Relaxed structures from a DFT study of Os on Mo's site at the 1/2⟨111⟩ screw dislocation in Mo (Im-3m)

They can include metastable forms and reference structures, such as a clean host or a free molecule. Learned potentials proposed many of the starting structures, and made any amorphous part.

The defect in the dipole's cell (Mo692Os), relaxed in PBEsol with the first 510 atoms held:
693
Lattice="26.8772 -24.396 1.3538 26.8772 24.396 -1.3538 0 0 8.1315" pbc="T T T"
Mo 27.551 21.079 -1.038
Mo 37.763 12.198 -0.619
Mo 14.741 12.197 -0.55
Mo 18.612 9.994 -0.378
Mo 18.611 14.401 -0.379
Mo 33.944 14.419 -0.445
Mo 18.619 5.584 -0.28
Mo 22.465 7.778 -0.258
Mo 30.125 7.75 -0.296
Mo 26.304 9.98 -0.275
Mo 22.466 12.197 -0.3
Mo 30.128 12.197 -0.337
Mo 26.304 14.414 -0.275
Mo 22.464 16.616 -0.258
Mo 30.125 16.645 -0.294
Mo 26.291 5.543 -0.197
Mo 26.291 18.851 -0.195
Mo 30.104 21.093 -0.162
Mo 18.591 1.157 -0.052
Mo 9.552 3.385 -0.087
Mo 22.445 3.35 -0.132
Mo 26.25 1.105 -0.048
Mo 26.25 23.29 -0.046
Mo 9.573 7.785 0.066
Mo 18.54 -3.298 0.217
Mo 14.756 -1.093 0.219
Mo 13.46 5.582 0.335
Mo 13.452 9.99 0.295
Mo 36.489 14.414 0.348
Mo 4.481 -1.073 0.375
Mo 50.574 -1.123 0.409
Mo 14.707 -5.544 0.492
Mo 8.275 1.167 0.533
Mo 17.328 7.789 0.514
Mo 17.321 12.197 0.467
Mo 32.672 12.197 0.495
Mo 32.671 16.646 0.538
Mo 37.745 -9.991 0.606
Mo 4.43 3.369 0.609
Mo 21.183 9.991 0.593
Mo 28.854 9.975 0.601
Mo 25.027 12.197 0.622
Mo 21.183 14.403 0.593
Mo 28.854 14.42 0.602
Mo 10.887 -7.77 0.749
Mo 13.476 1.164 0.683
Mo 17.332 3.379 0.684
Mo 28.844 5.531 0.683
Mo 21.181 5.573 0.682
Mo 25.023 7.767 0.661
Mo 25.022 16.627 0.661
Mo 21.18 18.821 0.681
Mo 28.843 18.864 0.685
Mo 10.882 -3.336 0.824
Mo 24.998 3.333 0.777
Mo 8.274 5.585 0.841
Mo 24.997 21.062 0.779
Mo 24.946 -1.106 0.948
Mo 21.143 1.14 0.86
Mo 7.066 -5.528 0.996
Mo 28.752 -3.35 1.032
Mo 17.288 -1.068 1.019
Mo 24.905 -18.852 1.096
Mo 24.905 -5.544 1.097
Mo 21.092 -3.304 1.065
Mo 12.16 3.405 1.129
Mo 12.16 7.783 1.13
Mo 32.578 -18.811 1.182
Mo 21.071 -16.646 1.194
Mo 28.732 -16.617 1.158
Mo 24.893 -14.415 1.175
Mo 21.069 -12.198 1.237
Mo 28.731 -12.198 1.2
Mo 24.893 -9.98 1.175
Mo 21.071 -7.75 1.196
Mo 28.732 -7.779 1.159
Mo 49.321 -3.351 1.222
Mo 7.031 -1.067 1.238
Mo 32.585 -14.402 1.279
Mo 17.252 -9.977 1.346
Mo 32.585 -9.994 1.279
Mo 17.254 -5.528 1.26
Mo 16.033 9.992 1.327
Mo 35.216 12.198 1.302
Mo 16.033 14.403 1.326
Mo 35.217 16.638 1.335
Mo 36.455 -12.198 1.45
Mo 13.438 -3.337 1.432
Mo 3.176 1.141 1.397
Mo 16.046 5.584 1.418
Mo 31.4 9.973 1.448
Mo 31.4 14.422 1.449
Mo 13.434 -12.198 1.52
Mo 13.433 -7.771 1.506
Mo 19.9 7.787 1.502
Mo 23.747 9.985 1.53
Mo 19.897 12.197 1.456
Mo 27.58 12.197 1.513
Mo 23.747 14.409 1.53
Mo 19.899 16.607 1.502
Mo 31.394 18.871 1.538
Mo 40.328 -9.991 1.648
Mo 10.846 1.166 1.581
Mo 6.988 3.379 1.576
Mo 19.891 3.368 1.649
Mo 23.737 5.558 1.61
Mo 27.576 7.757 1.552
Mo 27.576 16.637 1.553
Mo 23.736 18.836 1.611
Mo 16.045 1.166 1.726
Mo 27.551 3.316 1.671
Mo 27.551 21.079 1.672
Mo 27.5 -23.273 1.845
Mo 9.613 -5.544 1.763
Mo 27.5 -1.123 1.845
Mo 23.697 1.122 1.766
Mo 23.645 -21.079 1.938
Mo 23.645 -3.317 1.94
Mo 19.838 -1.074 1.882
Mo 10.861 5.582 1.923
Mo 27.46 -18.837 2
Mo 27.46 -5.559 2.001
Mo 5.78 -3.297 2.04
Mo 9.564 -1.092 2.039
Mo 23.621 -16.638 2.058
Mo 31.297 -16.608 2.109
Mo 27.449 -14.409 2.081
Mo 23.616 -12.198 2.098
Mo 27.449 -9.986 2.081
Mo 23.62 -7.758 2.059
Mo 31.297 -7.788 2.109
Mo 19.802 -5.525 2.075
Mo 15.989 -3.308 2.129
Mo 37.763 12.198 2.091
Mo 19.796 -14.423 2.162
Mo 31.3 -12.198 2.155
Mo 19.796 -9.974 2.163
Mo 1.927 -1.089 2.201
Mo 14.747 7.785 2.193
Mo 14.741 12.197 2.161
Mo 35.164 -14.403 2.285
Mo 15.981 -12.198 2.309
Mo 35.163 -9.993 2.284
Mo 15.98 -7.759 2.277
Mo 51.823 1.105 2.303
Mo 5.729 1.157 2.31
Mo 14.768 3.384 2.347
Mo 18.612 9.994 2.332
Mo 18.611 14.401 2.332
Mo 33.944 14.419 2.266
Mo 18.619 5.584 2.431
Mo 30.125 7.75 2.415
Mo 26.304 9.98 2.436
Mo 22.466 12.197 2.411
Mo 30.128 12.197 2.373
Mo 26.304 14.414 2.436
Mo 30.125 16.645 2.417
Mo 39.037 -12.198 2.483
Mo 12.16 -9.986 2.483
Mo 12.16 -5.555 2.483
Mo 12.159 -1.109 2.486
Mo 26.291 5.543 2.514
Mo 22.465 7.778 2.452
Mo 22.464 16.616 2.452
Mo 26.291 18.851 2.515
Mo 30.104 21.093 2.549
Mo 9.552 3.385 2.624
Mo 22.445 3.35 2.579
Mo 26.25 1.105 2.663
Mo 18.591 1.157 2.659
Mo 26.25 23.29 2.665
Mo 26.199 -21.062 2.832
Mo 8.331 -3.307 2.838
Mo 26.198 -3.333 2.834
Mo 22.392 -1.089 2.766
Mo 9.573 7.785 2.777
Mo 22.353 -18.865 2.926
Mo 30.016 -18.822 2.929
Mo 26.174 -16.628 2.949
Mo 26.174 -7.768 2.95
Mo 30.016 -5.574 2.929
Mo 22.352 -5.531 2.928
Mo 18.54 -3.298 2.928
Mo 14.756 -1.093 2.93
Mo 22.342 -14.42 3.009
Mo 30.013 -14.404 3.018
Mo 26.17 -12.198 2.989
Mo 22.342 -9.975 3.01
Mo 30.013 -9.992 3.018
Mo 13.46 5.582 3.046
Mo 13.452 9.99 3.005
Mo 33.869 -16.606 3.099
Mo 18.525 -12.198 3.116
Mo 33.875 -12.198 3.144
Mo 18.525 -7.75 3.074
Mo 4.481 -1.073 3.086
Mo 50.574 -1.123 3.12
Mo 36.489 14.414 3.059
Mo 14.707 -5.544 3.203
Mo 8.275 1.167 3.243
Mo 17.328 7.789 3.224
Mo 17.321 12.197 3.178
Mo 32.672 12.197 3.205
Mo 32.671 16.646 3.249
Mo 37.745 -14.406 3.317
Mo 14.708 -9.982 3.263
Mo 37.745 -9.991 3.316
Mo 4.43 3.369 3.32
Mo 21.183 9.991 3.303
Mo 28.854 9.975 3.312
Mo 25.027 12.197 3.332
Mo 21.183 14.403 3.303
Mo 28.854 14.42 3.313
Mo 13.476 1.164 3.394
Mo 17.332 3.379 3.394
Mo 28.844 5.531 3.393
Mo 21.181 5.573 3.393
Mo 25.023 7.767 3.371
Mo 25.022 16.627 3.372
Mo 21.18 18.821 3.392
Mo 28.844 18.864 3.396
Mo 10.887 -7.77 3.459
Mo 10.882 -3.336 3.535
Mo 24.998 3.333 3.488
Mo 24.997 21.062 3.489
Mo 21.143 1.14 3.571
Mo 8.274 5.585 3.552
Mo 28.753 -21.045 3.743
Mo 7.066 -5.528 3.707
Mo 28.752 -3.35 3.743
Mo 17.288 -1.068 3.73
Mo 24.946 -1.106 3.658
Mo 24.905 -18.852 3.806
Mo 24.905 -5.544 3.808
Mo 21.092 -3.304 3.775
Mo 12.16 3.405 3.839
Mo 12.16 7.783 3.84
Mo 32.578 -18.811 3.893
Mo 21.071 -16.646 3.905
Mo 28.732 -16.617 3.869
Mo 24.893 -14.415 3.885
Mo 21.069 -12.198 3.948
Mo 28.731 -12.198 3.911
Mo 24.893 -9.98 3.886
Mo 21.071 -7.75 3.906
Mo 28.732 -7.779 3.869
Mo 49.321 -3.351 3.932
Mo 7.031 -1.067 3.949
Mo 32.585 -14.402 3.989
Mo 32.585 -9.994 3.989
Mo 17.254 -5.528 3.97
Mo 16.033 9.992 4.037
Mo 35.216 12.198 4.013
Mo 16.033 14.403 4.036
Mo 35.217 16.638 4.045
Mo 17.253 -9.977 4.056
Mo 13.438 -3.337 4.143
Mo 3.176 1.141 4.108
Mo 16.046 5.584 4.129
Mo 13.434 -12.198 4.23
Mo 36.455 -12.198 4.161
Mo 13.433 -7.771 4.217
Mo 19.9 7.787 4.213
Mo 23.747 9.985 4.24
Mo 31.4 9.973 4.158
Mo 19.897 12.197 4.166
Mo 27.58 12.197 4.223
Mo 23.747 14.409 4.24
Mo 31.4 14.422 4.159
Mo 19.899 16.607 4.212
Mo 31.394 18.871 4.248
Mo 10.846 1.166 4.292
Mo 6.988 3.379 4.286
Mo 23.737 5.558 4.321
Mo 27.576 7.757 4.262
Mo 27.576 16.637 4.264
Mo 23.736 18.836 4.321
Mo 40.328 -9.991 4.359
Mo 16.045 1.166 4.437
Mo 27.551 3.316 4.381
Mo 19.891 3.368 4.359
Mo 27.551 21.079 4.383
Mo 9.613 -5.544 4.473
Mo 23.697 1.122 4.476
Mo 27.5 -23.273 4.556
Mo 23.645 -21.079 4.649
Mo 19.838 -1.074 4.593
Mo 27.5 -1.123 4.556
Mo 10.861 5.582 4.634
Mo 27.46 -18.837 4.71
Mo 27.46 -5.559 4.711
Mo 23.645 -3.317 4.651
Mo 9.564 -1.092 4.749
Mo 23.621 -16.638 4.768
Mo 31.297 -16.608 4.82
Mo 27.449 -14.409 4.792
Mo 23.616 -12.198 4.809
Mo 27.449 -9.986 4.792
Mo 23.62 -7.758 4.77
Mo 31.297 -7.788 4.819
Mo 19.802 -5.525 4.785
Mo 5.78 -3.298 4.751
Mo 15.989 -3.308 4.839
Mo 37.763 12.198 4.802
Mo 19.796 -14.423 4.873
Mo 31.3 -12.198 4.865
Mo 19.796 -9.974 4.874
Mo 1.927 -1.089 4.911
Mo 14.747 7.785 4.903
Mo 14.741 12.197 4.871
Mo 35.164 -14.403 4.996
Mo 15.981 -12.198 5.019
Mo 35.163 -9.993 4.995
Mo 15.98 -7.759 4.987
Mo 51.823 1.105 5.013
Mo 5.729 1.157 5.021
Mo 18.612 9.994 5.043
Mo 18.611 14.401 5.042
Mo 33.944 14.419 4.976
Mo 14.768 3.384 5.058
Mo 18.619 5.584 5.141
Mo 30.125 7.75 5.125
Mo 26.304 9.98 5.146
Mo 22.466 12.197 5.121
Mo 30.128 12.197 5.084
Mo 26.304 14.414 5.146
Mo 30.125 16.645 5.127
Mo 39.037 -12.198 5.193
Mo 12.16 -9.986 5.193
Mo 12.16 -5.555 5.193
Mo 12.159 -1.109 5.196
Mo 26.291 5.543 5.224
Mo 22.465 7.778 5.163
Mo 22.464 16.616 5.163
Mo 26.291 18.851 5.226
Mo 9.552 3.385 5.334
Mo 22.445 3.35 5.289
Mo 30.104 21.093 5.259
Mo 26.25 1.105 5.373
Mo 18.591 1.157 5.369
Mo 26.25 23.29 5.375
Mo 26.199 -21.062 5.543
Mo 8.331 -3.307 5.549
Mo 26.198 -3.333 5.544
Mo 22.392 -1.089 5.476
Mo 9.573 7.785 5.487
Mo 22.353 -18.865 5.636
Mo 30.016 -18.822 5.64
Mo 30.016 -5.574 5.639
Mo 22.352 -5.531 5.639
Mo 18.54 -3.298 5.638
Mo 14.756 -1.093 5.64
Mo 26.174 -16.628 5.66
Mo 22.342 -14.42 5.719
Mo 30.013 -14.404 5.729
Mo 26.17 -12.198 5.7
Mo 22.342 -9.975 5.72
Mo 30.013 -9.992 5.729
Mo 26.174 -7.768 5.661
Mo 13.452 9.99 5.716
Mo 33.869 -16.606 5.809
Mo 18.525 -12.198 5.827
Mo 18.525 -7.75 5.785
Mo 4.481 -1.073 5.796
Mo 50.574 -1.123 5.83
Mo 13.46 5.582 5.756
Mo 36.489 14.414 5.769
Mo 33.875 -12.198 5.854
Mo 14.707 -5.544 5.913
Mo 17.328 7.789 5.935
Mo 17.321 12.197 5.888
Mo 32.672 12.197 5.916
Mo 37.745 -14.406 6.027
Mo 14.708 -9.982 5.973
Mo 37.745 -9.991 6.027
Mo 8.275 1.167 5.954
Mo 4.43 3.369 6.03
Mo 21.183 9.991 6.014
Mo 28.854 9.975 6.022
Mo 25.027 12.197 6.043
Mo 21.183 14.403 6.014
Mo 28.854 14.42 6.024
Mo 32.671 16.646 5.96
Mo 13.476 1.164 6.105
Mo 17.332 3.379 6.105
Mo 28.844 5.531 6.104
Mo 21.181 5.573 6.103
Mo 25.023 7.767 6.082
Mo 25.022 16.627 6.083
Mo 21.18 18.821 6.103
Mo 28.844 18.864 6.107
Mo 10.887 -7.77 6.17
Mo 10.882 -3.336 6.245
Mo 24.998 3.333 6.198
Mo 24.997 21.062 6.2
Mo 21.143 1.14 6.281
Mo 8.274 5.585 6.262
Mo 7.066 -5.528 6.417
Mo 17.288 -1.068 6.44
Mo 24.946 -1.106 6.369
Mo 28.753 -21.045 6.454
Mo 24.905 -18.852 6.517
Mo 24.905 -5.544 6.518
Mo 28.752 -3.35 6.453
Mo 21.092 -3.304 6.486
Mo 32.578 -18.811 6.603
Mo 21.071 -16.646 6.615
Mo 28.732 -16.617 6.579
Mo 24.893 -14.415 6.596
Mo 28.731 -12.198 6.621
Mo 24.893 -9.98 6.596
Mo 21.071 -7.75 6.617
Mo 28.732 -7.779 6.58
Mo 49.321 -3.351 6.643
Mo 12.16 3.405 6.55
Mo 12.16 7.783 6.551
Mo 32.585 -14.402 6.7
Mo 21.069 -12.198 6.658
Mo 32.585 -9.994 6.7
Mo 17.254 -5.528 6.681
Mo 7.031 -1.067 6.659
Mo 16.033 9.992 6.748
Mo 35.216 12.198 6.724
Mo 16.033 14.403 6.747
Mo 17.253 -9.977 6.767
Mo 3.176 1.141 6.819
Mo 16.046 5.584 6.839
Mo 35.217 16.638 6.756
Mo 13.434 -12.198 6.941
Mo 36.455 -12.198 6.871
Mo 13.433 -7.771 6.927
Mo 13.438 -3.337 6.854
Mo 19.9 7.787 6.924
Mo 31.4 9.973 6.869
Mo 19.897 12.197 6.877
Mo 27.58 12.197 6.934
Mo 31.4 14.422 6.87
Mo 19.899 16.607 6.923
Mo 10.846 1.166 7.003
Mo 6.988 3.379 6.997
Mo 23.737 5.558 7.032
Mo 27.576 7.757 6.973
Mo 23.747 9.985 6.951
Mo 23.747 14.409 6.951
Mo 27.576 16.637 6.974
Mo 23.736 18.836 7.032
Mo 31.394 18.871 6.959
Mo 40.328 -9.991 7.069
Mo 16.045 1.166 7.148
Mo 27.551 3.316 7.092
Mo 19.891 3.368 7.07
Mo 9.613 -5.544 7.184
Mo 23.697 1.122 7.187
Mo 27.5 -23.273 7.266
Mo 19.838 -1.074 7.304
Mo 27.5 -1.123 7.266
Mo 10.861 5.582 7.345
Mo 23.645 -21.079 7.359
Mo 27.46 -18.837 7.421
Mo 27.46 -5.559 7.421
Mo 23.645 -3.317 7.361
Mo 23.621 -16.638 7.479
Mo 31.297 -16.608 7.53
Mo 27.449 -14.409 7.502
Mo 23.616 -12.198 7.519
Mo 27.449 -9.986 7.502
Mo 23.62 -7.758 7.48
Mo 31.297 -7.788 7.529
Mo 19.802 -5.525 7.496
Mo 5.78 -3.297 7.462
Mo 15.989 -3.308 7.55
Mo 9.564 -1.092 7.46
Mo 19.796 -14.423 7.583
Mo 31.3 -12.198 7.575
Mo 19.796 -9.974 7.584
Mo 1.927 -1.089 7.622
Mo 14.747 7.785 7.614
Mo 35.164 -14.403 7.705
Mo 15.981 -12.198 7.729
Mo 35.163 -9.993 7.705
Mo 15.98 -7.759 7.698
Mo 51.823 1.105 7.724
Mo 5.729 1.157 7.732
Mo 14.768 3.384 7.769
Mo 39.037 -12.198 7.903
Mo 12.16 -9.986 7.904
Mo 12.16 -5.555 7.904
Mo 12.159 -1.109 7.907
Mo 22.392 -1.089 8.187
Mo 26.199 -21.062 8.253
Mo 22.353 -18.865 8.346
Mo 30.016 -5.574 8.349
Mo 22.352 -5.531 8.349
Mo 8.33 -3.307 8.26
Mo 26.198 -3.333 8.254
Mo 30.016 -18.822 8.35
Mo 26.174 -16.628 8.37
Mo 22.342 -14.42 8.429
Mo 30.013 -14.404 8.439
Mo 26.17 -12.198 8.41
Mo 22.342 -9.975 8.43
Mo 30.013 -9.992 8.439
Mo 26.174 -7.768 8.371
Mo 33.869 -16.606 8.519
Mo 18.525 -12.198 8.537
Mo 18.525 -7.75 8.495
Mo 33.875 -12.198 8.564
Mo 37.745 -14.406 8.737
Mo 14.708 -9.982 8.684
Mo 28.753 -21.045 9.164
Mo 33.946 9.975 -0.444
Mo 30.103 3.304 -0.161
Mo 44.131 5.525 -0.104
Mo 40.33 3.312 0.049
Mo 40.309 7.762 0.147
Mo 33.868 -3.377 0.222
Mo 37.736 -1.109 0.211
Mo 46.766 -3.37 0.289
Mo 42.922 -1.163 0.361
Mo 36.496 5.527 0.422
Mo 36.491 9.979 0.35
Mo 46.719 1.072 0.521
Mo 32.673 7.748 0.54
Mo 37.739 -5.574 0.568
Mo 36.433 1.087 0.734
Mo 32.654 3.297 0.692
Mo 46.681 5.524 0.715
Mo 41.622 -7.783 0.833
Mo 28.804 1.088 0.848
Mo 42.874 3.302 0.753
Mo 42.856 7.756 0.917
Mo 41.636 -3.37 0.982
Mo 32.605 -1.158 0.957
Mo 45.493 -5.585 1.07
Os 39.043 1.124 1.106
Mo 39.037 5.534 1.126
Mo 39.037 9.982 1.128
Mo 32.58 -5.584 1.182
Mo 17.251 -14.422 1.343
Mo 36.438 -3.369 1.267
Mo 45.469 -1.159 1.296
Mo 35.218 7.757 1.339
Mo 36.452 -7.782 1.419
Mo 49.27 1.088 1.408
Mo 41.644 1.088 1.526
Mo 35.2 3.302 1.502
Mo 31.394 5.525 1.54
Mo 45.42 3.296 1.562
Mo 40.334 -5.575 1.684
Mo 31.355 1.073 1.734
Mo 41.578 5.527 1.831
Mo 44.203 -7.789 1.865
Mo 35.152 -1.162 1.891
Mo 41.583 9.978 1.906
Mo 31.307 -3.369 1.964
Mo 44.206 -3.377 2.03
Mo 40.335 -1.115 2.026
Mo 37.765 7.763 2.107
Mo 35.154 -5.582 2.196
Mo 48.022 -1.143 2.211
Mo 37.747 3.311 2.2
Mo 33.946 9.975 2.267
Mo 44.174 1.066 2.364
Mo 47.971 3.303 2.416
Mo 33.943 5.525 2.359
Mo 39.037 -7.78 2.481
Mo 39.043 -3.388 2.486
Mo 30.103 3.304 2.55
Mo 33.897 1.067 2.605
Mo 44.129 5.525 2.606
Mo 42.918 -5.581 2.765
Mo 30.053 -1.142 2.754
Mo 40.311 3.307 2.761
Mo 33.867 -3.379 2.93
Mo 37.718 -1.153 2.931
Mo 40.308 7.761 2.857
Mo 46.766 -3.37 2.999
Mo 18.524 -16.648 3.069
Mo 33.87 -7.789 3.098
Mo 42.914 -1.162 3.063
Mo 36.483 5.546 3.133
Mo 36.491 9.979 3.061
Mo 46.718 1.072 3.23
Mo 37.739 -5.575 3.276
Mo 32.673 7.749 3.251
Mo 36.405 1.083 3.443
Mo 32.652 3.296 3.403
Mo 46.68 5.524 3.425
Mo 41.622 -7.783 3.543
Mo 42.869 3.301 3.463
Mo 28.803 1.088 3.558
Mo 42.853 7.752 3.626
Mo 41.64 -3.377 3.688
Mo 32.604 -1.158 3.668
Mo 45.493 -5.584 3.78
Mo 39.021 1.1 3.807
Mo 39.031 5.537 3.832
Mo 39.037 9.984 3.838
Mo 32.58 -5.584 3.892
Mo 36.43 -3.38 3.978
Mo 45.471 -1.16 4.006
Mo 17.251 -14.421 4.054
Mo 36.451 -7.783 4.13
Mo 49.27 1.088 4.118
Mo 35.22 7.753 4.05
Mo 35.202 3.306 4.212
Mo 41.629 1.086 4.25
Mo 45.418 3.296 4.272
Mo 31.394 5.525 4.251
Mo 40.335 -5.579 4.398
Mo 31.355 1.073 4.445
Mo 41.579 5.53 4.541
Mo 44.203 -7.789 4.575
Mo 35.147 -1.17 4.609
Mo 41.583 9.977 4.617
Mo 31.307 -3.37 4.675
Mo 44.205 -3.377 4.739
Mo 40.353 -1.158 4.738
Mo 37.766 7.764 4.821
Mo 35.154 -5.583 4.907
Mo 48.021 -1.143 4.922
Mo 37.756 3.324 4.904
Mo 33.946 9.975 4.978
Mo 44.17 1.064 5.068
Mo 47.97 3.303 5.126
Mo 33.943 5.526 5.072
Mo 39.037 -7.78 5.192
Mo 39.037 -3.397 5.194
Mo 33.902 1.064 5.319
Mo 30.103 3.304 5.261
Mo 44.131 5.526 5.315
Mo 42.92 -5.584 5.476
Mo 30.053 -1.142 5.464
Mo 40.318 3.323 5.476
Mo 33.869 -3.377 5.644
Mo 37.718 -1.151 5.632
Mo 40.308 7.764 5.565
Mo 46.767 -3.371 5.71
Mo 18.523 -16.648 5.779
Mo 33.871 -7.788 5.809
Mo 42.926 -1.171 5.775
Mo 36.495 5.53 5.844
Mo 36.491 9.978 5.771
Mo 46.719 1.072 5.94
Mo 37.738 -5.578 5.987
Mo 32.674 7.749 5.961
Mo 36.443 1.087 6.139
Mo 32.656 3.297 6.114
Mo 46.68 5.525 6.135
Mo 42.872 3.305 6.174
Mo 41.623 -7.784 6.254
Mo 28.804 1.088 6.269
Mo 42.854 7.753 6.337
Mo 41.645 -3.381 6.403
Mo 32.603 -1.16 6.379
Mo 45.493 -5.584 6.491
Mo 39.063 1.1 6.539
Mo 39.038 9.984 6.55
Mo 32.58 -5.584 6.603
Mo 39.042 5.537 6.551
Mo 36.434 -3.376 6.693
Mo 45.469 -1.158 6.717
Mo 17.251 -14.422 6.764
Mo 36.451 -7.783 6.841
Mo 49.271 1.088 6.829
Mo 35.221 7.753 6.762
Mo 41.665 1.083 6.948
Mo 35.205 3.301 6.924
Mo 45.421 3.296 6.982
Mo 31.394 5.525 6.961
Mo 40.334 -5.576 7.108
Mo 31.356 1.073 7.155
Mo 44.203 -7.79 7.286
Mo 35.159 -1.16 7.321
Mo 41.59 5.546 7.252
Mo 41.584 9.978 7.327
Mo 31.307 -3.37 7.386
Mo 40.351 -1.16 7.438
Mo 44.206 -3.379 7.453
Mo 37.766 7.762 7.529
Mo 35.155 -5.58 7.618
Mo 48.021 -1.143 7.632
Mo 37.765 3.307 7.619
Mo 44.176 1.066 7.782
Mo 47.971 3.303 7.837
Mo 33.945 5.525 7.781
Mo 39.037 -7.78 7.903
Mo 39.032 -3.388 7.902
Mo 33.9 1.067 8.023
Mo 42.919 -5.583 8.187
Mo 30.052 -1.142 8.174
Mo 18.524 -16.647 8.49
Mo 33.871 -7.788 8.519
